Relaxed structures from a DFT study of the fcc Ir(111) / 4 atomic planes of W2N (fcc metal with ordered N in half of its octahedral holes)(001) / fcc Ir(111) junction

They can include metastable forms and reference structures, such as a clean host or a free molecule. Learned potentials proposed many of the starting structures, and made any amorphous part.

The stack (Ir149N20W40), relaxed in r2SCAN under constraints:
209
Lattice="9.7315 0 0 0.2514 9.7267 0 0 0 42" pbc="T T F"
Ir 8.211 0.415 6.5
Ir 1.092 1.064 6.5
Ir 3.704 1.712 6.5
Ir 6.315 2.361 6.5
Ir 8.927 3.009 6.5
Ir 1.807 3.657 6.5
Ir 4.419 4.306 6.5
Ir 7.031 4.954 6.5
Ir 9.643 5.603 6.5
Ir 2.523 6.251 6.5
Ir 5.135 6.9 6.5
Ir 7.747 7.548 6.5
Ir 0.627 8.197 6.5
Ir 3.239 8.845 6.5
Ir 5.851 9.493 6.5
Ir 4.1 0.202 8.728
Ir 6.712 0.851 8.728
Ir 9.324 1.499 8.728
Ir 2.204 2.148 8.728
Ir 4.816 2.796 8.728
Ir 7.428 3.445 8.728
Ir 0.308 4.093 8.728
Ir 2.92 4.742 8.728
Ir 5.532 5.39 8.728
Ir 8.144 6.038 8.728
Ir 1.024 6.687 8.728
Ir 3.636 7.335 8.728
Ir 6.248 7.984 8.728
Ir 8.86 8.632 8.728
Ir 1.74 9.281 8.728
Ir 9.73 0.002 10.936
Ir 2.608 0.645 10.941
Ir 5.218 1.294 10.941
Ir 7.833 1.939 10.944
Ir 3.313 3.229 10.941
Ir 5.927 3.88 10.934
Ir 1.416 5.172 10.95
Ir 4.03 5.826 10.926
Ir 6.644 6.477 10.926
Ir 9.257 7.124 10.909
Ir 2.141 7.775 10.898
Ir 4.756 8.423 10.921
Ir 7.364 9.079 10.931
Ir 0.705 2.581 10.954
Ir 8.539 4.523 10.953
Ir 2.537 6.274 13.142
Ir 7.778 7.546 13.123
Ir 0.668 8.192 13.114
Ir 3.247 8.831 13.139
Ir 5.854 9.507 13.149
Ir 8.224 0.436 13.154
Ir 1.102 1.078 13.203
Ir 3.709 1.723 13.175
Ir 6.349 2.383 13.173
Ir 8.944 3.006 13.224
Ir 1.808 3.662 13.201
Ir 4.427 4.333 13.15
Ir 7.022 4.965 13.166
Ir 9.649 5.614 13.157
Ir 5.144 6.9 13.151
Ir 4.129 0.184 15.332
Ir 6.31 8.009 15.336
Ir 8.913 8.625 15.254
Ir 1.767 9.271 15.346
Ir 4.788 2.778 15.364
Ir 2.938 4.762 15.356
Ir 8.167 6.015 15.38
Ir 6.716 0.846 15.544
Ir 7.411 3.446 15.487
Ir 0.311 4.081 15.47
Ir 5.541 5.404 15.521
Ir 1.058 6.707 15.482
Ir 3.694 7.387 15.572
Ir 2.197 2.16 15.667
Ir 9.329 1.516 15.8
W 7.895 8.903 17.492
W 4.811 1.189 17.585
W 3.718 3.833 17.59
W 9.472 5.761 17.607
W 1.293 0.312 17.712
W 2.567 6.526 17.736
W 5.437 7.461 17.669
W 7.549 2.08 17.768
W 6.677 4.876 17.794
W 0.699 2.96 17.857
N 7.573 6.859 18.044
N 5.642 3.019 18.066
N 1.68 4.759 18.054
N 3.187 0.362 18.294
N 9.704 8.952 18.294
W 6.503 9.713 19.548
W 2.719 1.884 19.574
W 8.541 3.897 19.618
W 4.541 5.747 19.565
W 0.854 7.708 19.612
W 9.095 0.713 19.708
W 3.748 8.667 19.704
N 3.577 3.845 19.799
N 9.479 5.837 19.789
N 5.62 7.755 19.822
N 1.382 0.03 19.918
N 7.374 1.875 19.926
W 5.5 2.814 20.065
W 1.679 4.854 20.061
W 7.572 6.827 20.056
W 0.638 2.844 21.429
W 6.533 4.858 21.437
W 4.448 0.863 21.505
W 2.726 6.791 21.559
N 2.522 1.886 21.688
N 4.611 5.768 21.703
N 0.779 7.761 21.704
N 6.55 9.654 21.663
N 8.452 3.801 21.753
W 8.641 8.699 21.824
W 7.522 1.845 22.04
W 3.556 3.847 21.963
W 9.419 5.777 21.952
W 5.634 7.69 21.96
W 1.814 9.708 22.022
N 8.092 0.372 23.289
N 6.474 4.781 23.443
N 4.531 0.846 23.509
N 0.712 3.009 23.466
W 5.542 2.93 23.725
W 1.626 4.811 23.66
W 7.444 6.605 23.685
N 2.723 6.793 23.661
W 3.64 8.68 23.725
W 6.564 9.486 23.835
W 0.059 1.176 23.91
W 2.831 1.947 23.887
W 8.376 3.874 23.912
W 4.547 5.838 23.86
W 0.79 7.591 23.86
Ir 8.294 8.05 25.734
Ir 5.67 7.429 25.786
Ir 6.873 2.875 26.023
Ir 2.361 4.16 26.018
Ir 0.513 6.112 26.014
Ir 1.61 1.602 26.118
Ir 4.258 2.258 26.078
Ir 4.974 4.794 26.078
Ir 7.616 5.461 26.077
Ir 1.136 8.771 26.067
Ir 3.772 9.364 26.121
Ir 6.138 0.287 26.214
Ir 8.737 0.92 26.217
Ir 9.449 3.534 26.189
Ir 1.969 5.707 28.237
Ir 4.554 6.349 28.248
Ir 1.268 3.094 28.348
Ir 3.851 3.763 28.321
Ir 6.468 4.402 28.315
Ir 9.081 5.058 28.337
Ir 7.172 7.001 28.277
Ir 9.798 7.638 28.257
Ir 2.667 8.273 28.272
Ir 5.26 8.904 28.315
Ir 0.501 0.5 28.381
Ir 3.13 1.15 28.362
Ir 5.741 1.81 28.373
Ir 8.358 2.456 28.368
Ir 7.881 9.555 28.379
Ir 0.851 4.617 30.544
Ir 3.456 5.267 30.517
Ir 6.068 5.908 30.525
Ir 8.683 6.556 30.528
Ir 1.566 7.197 30.527
Ir 4.167 7.842 30.541
Ir 2.019 0.063 30.553
Ir 4.633 0.714 30.558
Ir 7.248 1.366 30.569
Ir 0.132 2.025 30.572
Ir 2.746 2.676 30.576
Ir 5.353 3.328 30.568
Ir 7.968 3.968 30.563
Ir 6.774 8.487 30.562
Ir 9.394 9.132 30.564
Ir 6.133 0.284 32.757
Ir 8.745 0.932 32.757
Ir 1.625 1.58 32.757
Ir 4.237 2.229 32.757
Ir 6.849 2.877 32.757
Ir 9.46 3.526 32.757
Ir 2.341 4.174 32.757
Ir 4.953 4.823 32.757
Ir 7.564 5.471 32.757
Ir 0.445 6.12 32.757
Ir 3.057 6.768 32.757
Ir 5.668 7.416 32.757
Ir 8.28 8.065 32.757
Ir 1.161 8.713 32.757
Ir 3.772 9.362 32.757
Ir 0.512 0.496 34.985
Ir 3.124 1.145 34.985
Ir 5.736 1.793 34.985
Ir 8.348 2.442 34.985
Ir 1.228 3.09 34.985
Ir 3.84 3.738 34.985
Ir 6.452 4.387 34.985
Ir 9.064 5.035 34.985
Ir 1.944 5.684 34.985
Ir 4.556 6.332 34.985
Ir 7.168 6.981 34.985
Ir 9.779 7.629 34.985
Ir 2.66 8.278 34.985
Ir 5.272 8.926 34.985
Ir 7.883 9.575 34.985

The stack (Ir149N20W40), relaxed in r2SCAN under constraints:
209
Lattice="9.7315 0 0 0.2514 9.7267 0 0 0 42" pbc="T T F"
Ir 8.211 0.415 6.5
Ir 1.092 1.064 6.5
Ir 3.704 1.712 6.5
Ir 6.315 2.361 6.5
Ir 8.927 3.009 6.5
Ir 1.807 3.657 6.5
Ir 4.419 4.306 6.5
Ir 7.031 4.954 6.5
Ir 9.643 5.603 6.5
Ir 2.523 6.251 6.5
Ir 5.135 6.9 6.5
Ir 7.747 7.548 6.5
Ir 0.627 8.197 6.5
Ir 3.239 8.845 6.5
Ir 5.851 9.493 6.5
Ir 4.1 0.202 8.728
Ir 6.712 0.851 8.728
Ir 9.324 1.499 8.728
Ir 2.204 2.148 8.728
Ir 4.816 2.796 8.728
Ir 7.428 3.445 8.728
Ir 0.308 4.093 8.728
Ir 2.92 4.742 8.728
Ir 5.532 5.39 8.728
Ir 8.144 6.038 8.728
Ir 1.024 6.687 8.728
Ir 3.636 7.335 8.728
Ir 6.248 7.984 8.728
Ir 8.86 8.632 8.728
Ir 1.74 9.281 8.728
Ir 7.829 1.934 10.936
Ir 0.707 2.584 10.938
Ir 3.309 3.232 10.936
Ir 5.925 3.877 10.922
Ir 8.537 4.517 10.94
Ir 1.419 5.175 10.936
Ir 4.035 5.83 10.925
Ir 6.65 6.472 10.921
Ir 9.263 7.121 10.922
Ir 2.144 7.78 10.914
Ir 4.748 8.423 10.929
Ir 7.355 9.068 10.921
Ir 9.979 9.724 10.941
Ir 2.605 0.644 10.969
Ir 5.213 1.288 10.954
Ir 8.229 0.44 13.135
Ir 2.524 6.248 13.137
Ir 7.763 7.545 13.12
Ir 0.66 8.205 13.126
Ir 1.109 1.108 13.205
Ir 3.713 1.743 13.201
Ir 6.332 2.396 13.173
Ir 8.967 3.026 13.204
Ir 1.808 3.665 13.207
Ir 4.425 4.303 13.152
Ir 7.041 4.936 13.153
Ir 9.64 5.582 13.153
Ir 5.149 6.901 13.154
Ir 3.259 8.851 13.172
Ir 5.866 9.516 13.159
Ir 6.767 0.874 15.349
Ir 2.927 4.78 15.326
Ir 8.096 6.049 15.34
Ir 8.85 8.592 15.293
Ir 4.142 0.195 15.421
Ir 9.373 1.472 15.442
Ir 5.52 5.381 15.4
Ir 1.017 6.692 15.354
Ir 6.258 8.032 15.36
Ir 1.758 9.247 15.401
Ir 4.848 2.821 15.522
Ir 3.652 7.364 15.516
Ir 7.533 3.488 15.554
Ir 2.201 2.142 15.7
W 9.617 3.114 17.342
W 9.137 6.767 17.526
W 7.95 9.38 17.532
W 6.756 5.19 17.64
W 2.11 7.547 17.564
W 3.921 1.657 17.669
W 6.749 2.324 17.742
W 3.284 4.318 17.729
W 5.002 8.563 17.658
W 1.048 0.612 17.776
N 5.778 0.571 17.999
N 0.23 8.568 17.982
N 5.492 6.718 18.116
N 1.486 3.943 18.245
N 8.927 4.919 18.301
W 3.922 6.487 19.436
W 6.931 7.371 19.426
W 8.787 1.512 19.503
W 1.015 5.488 19.473
W 3.199 9.36 19.522
W 1.974 2.39 19.591
W 5.085 3.557 19.591
N 6.467 5.242 19.704
N 2.085 7.346 19.686
N 8.001 9.284 19.716
N 3.903 1.535 19.819
W 5.881 0.518 20.008
W 9.894 8.304 19.968
W 8.077 4.09 20.076
N 0.227 3.249 20.297
W 5.088 8.254 21.343
W 1.002 0.425 21.399
N 1.199 5.67 21.481
N 7.008 7.236 21.528
N 4.552 3.541 21.616
W 3.092 4.918 21.625
N 8.773 1.322 21.682
W 5.933 5.283 21.73
W 8.941 6.297 21.725
N 3.232 9.313 21.679
W 6.943 2.263 21.822
W 2.196 7.459 21.85
W 4.04 1.388 21.932
W 8.022 9.134 21.876
W 9.719 3.153 22.298
N 2.06 3.724 22.944
N 5.472 2.042 23.238
N 9.208 4.794 23.221
N 0.983 0.187 23.416
N 5.196 8.213 23.366
W 4.226 6.436 23.614
W 0.215 8.156 23.628
W 4.201 3.546 23.711
W 7.05 7.154 23.694
W 5.959 0.219 23.754
W 8.8 1.133 23.845
W 7.372 4.493 23.767
W 1.23 5.533 23.764
W 1.828 1.931 23.886
W 3.306 9.111 23.877
Ir 8.777 6.61 25.65
Ir 3.517 5.243 25.765
Ir 1.64 7.234 25.813
Ir 7.321 1.382 25.916
Ir 6.163 5.923 25.879
Ir 4.734 0.701 26.046
Ir 0.24 2.065 26.043
Ir 2.903 2.703 26.044
Ir 5.481 3.355 25.981
Ir 4.233 7.812 26.048
Ir 6.871 8.503 25.992
Ir 9.5 9.155 26.039
Ir 2.123 0.097 26.128
Ir 8.083 3.951 26.123
Ir 0.944 4.623 26.112
Ir 5.04 4.839 28.22
Ir 7.661 5.499 28.239
Ir 0.544 6.146 28.249
Ir 3.151 6.789 28.247
Ir 5.778 7.434 28.25
Ir 8.382 8.077 28.245
Ir 6.221 0.308 28.277
Ir 8.832 0.953 28.282
Ir 1.726 1.614 28.314
Ir 4.357 2.247 28.28
Ir 6.96 2.886 28.281
Ir 9.561 3.535 28.315
Ir 2.442 4.199 28.276
Ir 1.245 8.73 28.268
Ir 3.868 9.381 28.301
Ir 0.603 0.513 30.503
Ir 3.224 1.169 30.506
Ir 5.836 1.818 30.507
Ir 8.443 2.462 30.522
Ir 1.329 3.12 30.523
Ir 3.941 3.764 30.496
Ir 6.547 4.416 30.489
Ir 9.164 5.067 30.488
Ir 2.051 5.708 30.492
Ir 4.657 6.344 30.475
Ir 7.268 6.995 30.489
Ir 9.877 7.642 30.493
Ir 2.754 8.292 30.496
Ir 5.367 8.938 30.495
Ir 7.975 9.586 30.484
Ir 2.108 0.08 32.702
Ir 4.719 0.728 32.702
Ir 7.331 1.377 32.702
Ir 0.212 2.025 32.702
Ir 2.823 2.673 32.702
Ir 5.435 3.322 32.702
Ir 8.047 3.97 32.702
Ir 0.927 4.619 32.702
Ir 3.539 5.267 32.702
Ir 6.151 5.916 32.702
Ir 8.763 6.564 32.702
Ir 1.643 7.213 32.702
Ir 4.255 7.861 32.702
Ir 6.867 8.509 32.702
Ir 9.479 9.158 32.702
Ir 6.218 0.292 34.93
Ir 8.83 0.941 34.93
Ir 1.711 1.589 34.93
Ir 4.322 2.238 34.93
Ir 6.934 2.886 34.93
Ir 9.546 3.535 34.93
Ir 2.426 4.183 34.93
Ir 5.038 4.832 34.93
Ir 7.65 5.48 34.93
Ir 0.53 6.128 34.93
Ir 3.142 6.777 34.93
Ir 5.754 7.425 34.93
Ir 8.366 8.074 34.93
Ir 1.246 8.722 34.93
Ir 3.858 9.371 34.93

One of the parted halves (Ir75N20W40), relaxed in r2SCAN with the first 30 atoms held:
135
Lattice="9.7315 0 0 0.2514 9.7267 0 0 0 42" pbc="T T F"
Ir 8.211 0.415 6.5
Ir 1.092 1.064 6.5
Ir 3.704 1.712 6.5
Ir 6.315 2.361 6.5
Ir 8.927 3.009 6.5
Ir 1.807 3.657 6.5
Ir 4.419 4.306 6.5
Ir 7.031 4.954 6.5
Ir 9.643 5.603 6.5
Ir 2.523 6.251 6.5
Ir 5.135 6.9 6.5
Ir 7.747 7.548 6.5
Ir 0.627 8.197 6.5
Ir 3.239 8.845 6.5
Ir 5.851 9.493 6.5
Ir 4.1 0.202 8.728
Ir 6.712 0.851 8.728
Ir 9.324 1.499 8.728
Ir 2.204 2.148 8.728
Ir 4.816 2.796 8.728
Ir 7.428 3.445 8.728
Ir 0.308 4.093 8.728
Ir 2.92 4.742 8.728
Ir 5.532 5.39 8.728
Ir 8.144 6.038 8.728
Ir 1.024 6.687 8.728
Ir 3.636 7.335 8.728
Ir 6.248 7.984 8.728
Ir 8.86 8.632 8.728
Ir 1.74 9.281 8.728
Ir 9.727 0.003 10.93
Ir 2.608 0.646 10.935
Ir 5.22 1.298 10.942
Ir 7.833 1.944 10.937
Ir 3.316 3.232 10.941
Ir 5.931 3.877 10.946
Ir 4.031 5.823 10.937
Ir 6.643 6.474 10.935
Ir 9.255 7.124 10.911
Ir 2.14 7.772 10.896
Ir 4.755 8.418 10.919
Ir 7.362 9.083 10.924
Ir 0.705 2.584 10.951
Ir 8.538 4.525 10.958
Ir 1.416 5.172 10.951
Ir 8.22 0.443 13.146
Ir 2.533 6.269 13.149
Ir 7.772 7.569 13.119
Ir 0.661 8.188 13.116
Ir 3.249 8.825 13.123
Ir 5.857 9.498 13.141
Ir 1.099 1.075 13.18
Ir 3.704 1.724 13.171
Ir 6.349 2.379 13.184
Ir 8.942 3.011 13.217
Ir 1.812 3.663 13.197
Ir 4.429 4.327 13.161
Ir 7.031 4.972 13.197
Ir 9.651 5.62 13.157
Ir 5.145 6.899 13.165
Ir 4.121 0.165 15.292
Ir 8.911 8.675 15.258
Ir 1.766 9.269 15.31
Ir 4.773 2.771 15.374
Ir 2.938 4.749 15.393
Ir 8.191 6.063 15.362
Ir 6.302 8.007 15.378
Ir 6.718 0.854 15.516
Ir 7.412 3.459 15.503
Ir 0.303 4.079 15.457
Ir 5.561 5.392 15.523
Ir 1.062 6.701 15.491
Ir 2.188 2.156 15.627
Ir 3.664 7.365 15.566
Ir 9.3 1.521 15.745
W 4.782 1.009 17.575
W 3.615 3.654 17.604
W 9.39 5.619 17.602
W 5.281 7.311 17.645
W 7.994 8.269 17.56
W 1.272 0.26 17.659
W 7.529 1.913 17.752
W 0.654 2.852 17.848
W 2.515 6.389 17.757
W 6.473 4.649 17.94
N 5.566 2.784 18.066
N 1.604 4.638 18.084
N 7.353 6.486 18.07
N 9.681 8.979 18.243
N 3.152 0.22 18.291
W 6.512 9.453 19.449
W 4.53 5.544 19.538
W 0.688 7.602 19.481
W 2.645 1.743 19.561
W 8.464 3.745 19.599
W 3.541 8.465 19.65
W 9.066 0.667 19.703
N 3.487 3.678 19.785
N 9.362 5.683 19.773
N 5.481 7.55 19.775
N 7.257 1.633 19.919
N 1.613 9.546 19.894
W 5.409 2.596 20.06
W 1.536 4.609 20.098
W 7.36 6.505 20.105
N 0.568 7.622 21.596
N 6.495 9.43 21.618
W 4.353 0.719 21.747
N 2.397 1.591 21.654
W 0.477 2.618 21.664
N 8.259 3.478 21.7
W 6.432 4.47 21.73
N 4.409 5.601 21.662
W 2.564 6.588 21.709
W 3.532 3.666 21.919
W 9.407 5.704 21.911
W 5.374 7.558 21.906
W 8.425 8.541 21.951
W 1.57 9.508 21.987
W 7.283 1.605 22.073
W 7.3 6.426 23.358
W 1.525 4.631 23.483
W 9.497 0.918 23.64
W 2.526 1.829 23.647
W 5.282 2.682 23.57
W 8.435 3.801 23.646
W 4.578 5.567 23.647
W 0.896 7.367 23.622
W 3.447 8.472 23.583
W 6.154 9.377 23.638
N 7.782 0.074 23.699
N 0.612 2.814 23.93
N 4.163 0.693 24.013
N 6.427 4.493 23.952
N 2.741 6.448 23.986

One of the parted halves (Ir75), relaxed in r2SCAN with the first 30 atoms held:
75
Lattice="9.7315 0 0 0.2514 9.7267 0 0 0 42" pbc="T T F"
Ir 6.363 0.178 32.795
Ir 8.975 0.827 32.795
Ir 1.855 1.475 32.795
Ir 4.467 2.124 32.795
Ir 7.079 2.772 32.795
Ir 9.691 3.42 32.795
Ir 2.571 4.069 32.795
Ir 5.183 4.717 32.795
Ir 7.795 5.366 32.795
Ir 0.675 6.014 32.795
Ir 3.287 6.663 32.795
Ir 5.899 7.311 32.795
Ir 8.511 7.96 32.795
Ir 1.391 8.608 32.795
Ir 4.003 9.256 32.795
Ir 4.864 0.614 35.023
Ir 7.476 1.262 35.023
Ir 0.356 1.911 35.023
Ir 2.968 2.559 35.023
Ir 5.58 3.208 35.023
Ir 8.192 3.856 35.023
Ir 1.072 4.505 35.023
Ir 3.684 5.153 35.023
Ir 6.296 5.802 35.023
Ir 8.908 6.45 35.023
Ir 1.788 7.098 35.023
Ir 4.4 7.747 35.023
Ir 7.012 8.395 35.023
Ir 9.623 9.044 35.023
Ir 2.504 9.692 35.023
Ir 6.348 0.165 26.171
Ir 8.96 0.813 26.172
Ir 1.84 1.462 26.172
Ir 4.452 2.11 26.173
Ir 7.063 2.759 26.171
Ir 9.676 3.407 26.171
Ir 2.556 4.055 26.172
Ir 5.168 4.704 26.171
Ir 7.78 5.352 26.171
Ir 0.66 6.001 26.171
Ir 3.271 6.649 26.171
Ir 5.883 7.298 26.171
Ir 8.496 7.946 26.172
Ir 1.375 8.595 26.172
Ir 3.988 9.243 26.171
Ir 4.852 0.602 28.353
Ir 7.463 1.25 28.352
Ir 0.344 1.899 28.353
Ir 2.956 2.547 28.353
Ir 5.568 3.196 28.353
Ir 8.179 3.844 28.352
Ir 1.059 4.492 28.353
Ir 3.671 5.141 28.352
Ir 6.283 5.789 28.352
Ir 8.895 6.438 28.352
Ir 1.775 7.086 28.352
Ir 4.387 7.735 28.352
Ir 6.999 8.383 28.352
Ir 9.611 9.032 28.353
Ir 2.491 9.68 28.352
Ir 0.741 0.39 30.578
Ir 3.353 1.038 30.578
Ir 5.965 1.687 30.578
Ir 8.577 2.335 30.578
Ir 1.457 2.984 30.578
Ir 4.069 3.633 30.578
Ir 6.681 4.281 30.578
Ir 9.292 4.929 30.578
Ir 2.173 5.578 30.578
Ir 4.785 6.226 30.578
Ir 7.396 6.875 30.578
Ir 0.277 7.523 30.578
Ir 2.888 8.171 30.578
Ir 5.5 8.82 30.578
Ir 8.112 9.469 30.578
